Relaxed crystal structures

Ga3Ge3Mo2Te7 (P312), relaxed in r2SCAN+rVV10:
{"group": "P312", "cell": {"a": 7.025, "c": 19.581}, "sites": [["Mo", "1e", "2/3", "1/3", 0], ["Mo", "3j", 0.1662, 0.8338, 0], ["Te", "2g", 0, 0, 0.0927], ["Te", "6l", 0.4989, -0.0002, 0.092], ["Te", "6l", 0.6675, -0.0001, 0.2904], ["Ga", "6l", 0.3336, 0, 0.355], ["Ge", "6l", 0.3334, 0, 0.4795]]}

PtGa4Ge3Te6 (P-3m1), relaxed in r2SCAN+rVV10:
{"group": "P-3m1", "cell": {"a": 4.038, "c": 55.361}, "sites": [["Ge", "2d", "1/3", "2/3", 0.0072], ["Ga", "2d", "1/3", "2/3", 0.051], ["Te", "2c", 0, 0, 0.0739], ["Te", "2d", "1/3", "2/3", 0.1343], ["Pt", "2d", "2/3", "1/3", 0.1589], ["Te", "2c", 0, 0, 0.1835], ["Te", "2d", "1/3", "2/3", 0.2438], ["Ga", "2c", 0, 0, 0.2667], ["Ge", "2c", 0, 0, 0.3105], ["Ge", "2d", "2/3", "1/3", 0.325], ["Ga", "2d", "2/3", "1/3", 0.3688], ["Te", "2d", "1/3", "2/3", 0.3916], ["Te", "2d", "2/3", "1/3", 0.4553], ["Ga", "2c", 0, 0, 0.4782]]}

Ga2GeSb2Te5 (P-3m1), relaxed in r2SCAN+rVV10:
{"group": "P-3m1", "cell": {"a": 4.163, "c": 41.384}, "sites": [["Ge", "2d", "1/3", "2/3", 0.009], ["Ga", "2d", "1/3", "2/3", 0.0678], ["Te", "2c", 0, 0, 0.0971], ["Te", "2d", "1/3", "2/3", 0.1784], ["Sb", "2c", 0, 0, 0.2204], ["Te", "2d", "2/3", "1/3", 0.2696], ["Sb", "2d", "1/3", "2/3", 0.3186], ["Te", "2c", 0, 0, 0.3607], ["Te", "2d", "2/3", "1/3", 0.4415], ["Ga", "2c", 0, 0, 0.4708]]}

Bi2Ga3Te6 (P-3m1), relaxed in r2SCAN+rVV10:
{"group": "P-3m1", "cell": {"a": 4.212, "c": 46.942}, "sites": [["Ga", "2c", 0, 0, 0.0258], ["Te", "2d", "2/3", "1/3", 0.051], ["Te", "2c", 0, 0, 0.122], ["Bi", "2d", "1/3", "2/3", 0.1602], ["Te", "2d", "2/3", "1/3", 0.2054], ["Bi", "2c", 0, 0, 0.2505], ["Te", "2d", "1/3", "2/3", 0.2887], ["Te", "2d", "2/3", "1/3", 0.36], ["Ga", "2d", "1/3", "2/3", 0.3854], ["Ga", "2d", "1/3", "2/3", 0.4373], ["Te", "2d", "2/3", "1/3", 0.4627]]}
